Relaxed surfaces of B3AsP2 (P3m1)

Miller indices refer to the conventional cell with roughly a = 3.2 Å, c = 16.2 Å. A slab's termination, or an adsorbate's site, needn't be the most stable one. Unless it was free, the lattice is the bulk crystal's, which may come from another functional.

A (10-10) slab (8 As, 24 B and 16 P atoms), relaxed in r2SCAN with the first 24 atoms held:
48
Lattice="3.2505 0 0 0 16.1731 0 0 0 23.2633" pbc="T T F"
B 0 0.018 9.755
As 0 2.111 9.755
B 0 5.648 9.755
P 0 7.615 9.755
B 0 10.916 9.755
P 0 12.902 9.755
B 1.625 2.837 10.693
As 1.625 4.909 10.693
B 1.625 8.273 10.693
P 1.625 10.258 10.693
B 1.625 13.56 10.693
P 1.625 15.548 10.693
B 1.625 0.018 12.57
As 1.625 2.111 12.57
B 1.625 5.648 12.57
P 1.625 7.615 12.57
B 1.625 10.916 12.57
P 1.625 12.902 12.57
B 0 2.837 13.508
As 0 4.909 13.508
B 0 8.273 13.508
P 0 10.258 13.508
B 0 13.56 13.508
P 0 15.548 13.508
As 1.625 2.066 6.782
P 1.625 7.619 6.974
P 1.625 12.877 7.01
B 1.625 5.814 7.214
B 1.625 0.196 7.314
B 1.625 11.083 7.342
B 0 2.777 7.786
As 0 4.85 7.762
B 0 8.264 7.875
P 0 10.225 7.872
B 0 13.553 7.888
P 0 15.519 7.862
B 0 0.008 15.395
P 0 7.563 15.407
B 0 10.902 15.378
P 0 12.86 15.391
As 0 2.089 15.497
B 0 5.607 15.461
B 1.625 8.431 15.926
B 1.625 13.715 15.924
B 1.625 3.041 16.07
P 1.625 10.225 16.253
P 1.625 15.506 16.264
As 1.625 4.934 16.504

A (11-20) slab (14 As, 42 B and 28 P atoms), relaxed in r2SCAN:
84
Lattice="5.63 0 0 0 16.1731 0 0 0 23.6315" pbc="T T F"
As 3.821 4.871 6.647
As 1.803 2.022 6.679
P 1.879 7.604 6.939
P 3.769 10.234 6.998
P 1.863 12.846 7.002
P 3.755 15.469 6.981
B 3.509 2.956 7.115
B 2.122 5.775 7.159
B 2.092 0.152 7.301
B 3.542 8.426 7.336
B 2.091 11.042 7.369
B 3.532 13.668 7.371
B 0.961 2.818 8.439
B 4.668 5.616 8.447
As 4.699 2.097 8.472
As 0.927 4.873 8.462
B 4.693 0.026 8.574
P 4.716 7.568 8.566
B 0.937 8.253 8.583
P 0.912 10.217 8.613
B 4.705 10.911 8.617
P 4.723 12.871 8.622
B 0.933 13.564 8.607
P 0.914 15.533 8.588
As 1.871 2.113 10.141
As 3.756 4.89 10.137
B 1.885 0.029 10.205
B 3.761 2.831 10.157
B 1.865 5.62 10.16
P 1.872 7.583 10.193
B 3.747 8.247 10.206
P 3.759 10.234 10.212
B 1.89 10.908 10.222
P 1.876 12.895 10.214
B 3.746 13.567 10.222
P 3.757 15.555 10.202
B 4.688 0.02 11.816
As 4.694 2.106 11.816
B 0.952 2.825 11.816
As 0.933 4.886 11.816
B 4.676 5.618 11.816
P 4.695 7.584 11.816
B 0.942 8.241 11.816
P 0.936 10.232 11.816
B 4.693 10.897 11.816
P 4.699 12.891 11.816
B 0.942 13.556 11.816
P 0.934 15.55 11.816
B 1.885 0.029 13.427
P 1.872 7.583 13.438
B 3.747 8.247 13.425
P 3.759 10.234 13.419
B 1.89 10.908 13.41
P 1.876 12.895 13.418
B 3.746 13.567 13.41
P 3.757 15.555 13.43
As 1.871 2.113 13.49
B 3.761 2.831 13.474
As 3.756 4.89 13.494
B 1.865 5.62 13.471
B 0.937 8.253 15.049
P 0.912 10.217 15.018
B 4.705 10.911 15.015
P 4.723 12.871 15.01
B 0.933 13.564 15.024
P 0.914 15.533 15.043
B 4.693 0.026 15.058
P 4.716 7.568 15.066
As 4.699 2.097 15.159
B 0.961 2.818 15.193
As 0.927 4.873 15.169
B 4.668 5.616 15.184
B 2.092 0.152 16.331
B 3.542 8.426 16.296
B 2.091 11.042 16.262
B 3.532 13.668 16.261
B 3.509 2.956 16.516
B 2.122 5.775 16.473
P 3.769 10.234 16.633
P 1.863 12.846 16.63
P 1.879 7.604 16.692
P 3.755 15.469 16.65
As 1.803 2.022 16.953
As 3.821 4.871 16.984

A (11-21) slab (14 As, 42 B and 28 P atoms), relaxed in r2SCAN with the first 32 atoms held:
84
Lattice="5.63 0 0 2.815 16.2545 0 0 0 24.9925" pbc="T T F"
P 4.692 7.089 10.445
B 6.568 7.744 10.511
P 6.568 9.719 10.709
B 4.692 10.374 10.775
P 4.692 12.35 10.973
B 6.568 13.004 11.039
P 6.568 14.983 11.238
B 4.692 15.623 11.302
As 1.877 1.45 11.512
B 3.753 2.173 11.584
As 3.753 4.234 11.791
B 1.877 4.97 11.865
P 1.877 6.927 12.062
B 3.753 7.581 12.128
P 3.753 9.556 12.326
B 1.877 10.211 12.392
P 7.507 12.187 12.59
B 3.753 12.842 12.656
P 3.753 14.821 12.855
B 7.507 15.46 12.919
As 4.692 1.288 13.129
B 0.938 2.01 13.201
As 0.938 4.072 13.408
B 4.692 4.807 13.482
P 4.692 6.764 13.679
B 6.568 7.419 13.745
P 6.568 9.394 13.943
B 4.692 10.049 14.009
P 4.692 12.025 14.208
B 6.568 12.679 14.273
P 6.568 14.658 14.472
B 4.692 15.298 14.536
As 1.063 4.727 6.619
P 4.687 7.375 7.201
B 5.037 5.531 7.278
P 6.569 10.017 7.502
B 6.341 8.183 7.671
P 4.678 12.628 7.774
B 4.899 10.792 7.956
P 6.563 15.25 8.024
As 1.8 1.751 8.051
B 6.346 13.412 8.221
B 4.896 16.054 8.436
B 3.547 2.548 8.534
As 3.737 4.552 8.489
B 1.838 5.305 8.47
P 1.89 7.231 8.818
B 3.746 7.886 8.898
P 3.719 9.844 9.108
B 1.882 10.535 9.18
P 7.539 12.485 9.38
B 3.747 13.176 9.444
P 3.722 15.135 9.629
B 7.502 15.79 9.691
As 4.711 1.6 9.828
B 0.965 2.356 9.898
As 0.951 4.405 10.113
B 4.695 5.137 10.228
As 1.822 1.127 14.848
B 3.738 1.831 14.836
As 3.75 3.874 15.091
B 1.842 4.603 15.196
P 1.9 6.56 15.291
B 3.748 7.248 15.348
P 3.722 9.205 15.533
B 1.891 9.906 15.601
P 7.547 11.86 15.801
B 3.762 12.548 15.882
P 3.777 14.513 16.073
B 7.571 15.113 16.107
As 4.591 0.892 16.429
B 4.977 4.628 16.47
B 6.354 7.287 16.604
B 0.896 1.711 16.701
P 4.693 6.418 16.898
B 4.908 9.902 16.855
As 1.059 3.775 17.006
P 6.58 9.05 17.131
B 6.359 12.524 17.141
B 2.85 0.632 17.447
P 4.692 11.662 17.396
B 4.955 15.312 17.411
P 6.575 14.3 17.602
As 1.386 0.747 18.631

A (10-11) slab (8 As, 24 B and 16 P atoms), relaxed in r2SCAN with the first 20 atoms held:
48
Lattice="3.2505 0 0 1.6252 16.4162 0 0 0 25.4286" pbc="T T F"
P 3.25 6.859 10.657
B 1.625 1.99 10.762
As 1.625 4.032 11.118
B 3.25 10.111 11.223
P 3.25 12.067 11.564
B 1.625 7.346 11.694
P 1.625 9.301 12.035
B 3.25 15.308 12.128
As 1.625 0.953 12.487
B 1.625 12.554 12.601
P 1.625 14.514 12.942
B 1.625 4.438 13.093
P 1.625 6.376 13.43
B 3.25 1.508 13.536
As 3.25 3.549 13.891
B 1.625 9.628 13.996
P 1.625 11.584 14.337
B 3.25 6.863 14.468
P 3.25 8.819 14.808
B 1.625 14.825 14.901
As 1.625 1.461 7.139
B 3.25 2.446 7.804
B 1.625 5.524 7.84
P 1.625 7.344 7.915
As 3.25 4.47 8.192
B 3.25 7.824 8.917
B 1.625 10.691 8.876
P 1.625 12.514 8.859
P 3.25 9.755 9.249
As 3.251 1.432 9.676
B 1.625 15.839 9.658
B 3.25 13.029 9.837
P 3.251 14.972 10.129
B 3.25 4.922 10.29
B 3.251 12.084 15.331
As 3.25 0.438 15.364
P 3.25 14.04 15.67
B 3.25 3.903 15.941
B 1.625 1.237 16.133
P 3.25 5.845 16.225
As 1.625 3.053 16.847
B 3.251 9.156 16.759
B 1.625 6.62 16.885
P 3.251 11.099 17.102
P 1.625 8.339 17.515
B 3.25 14.057 17.576
B 1.625 11.873 17.804
P 1.625 13.625 18.496
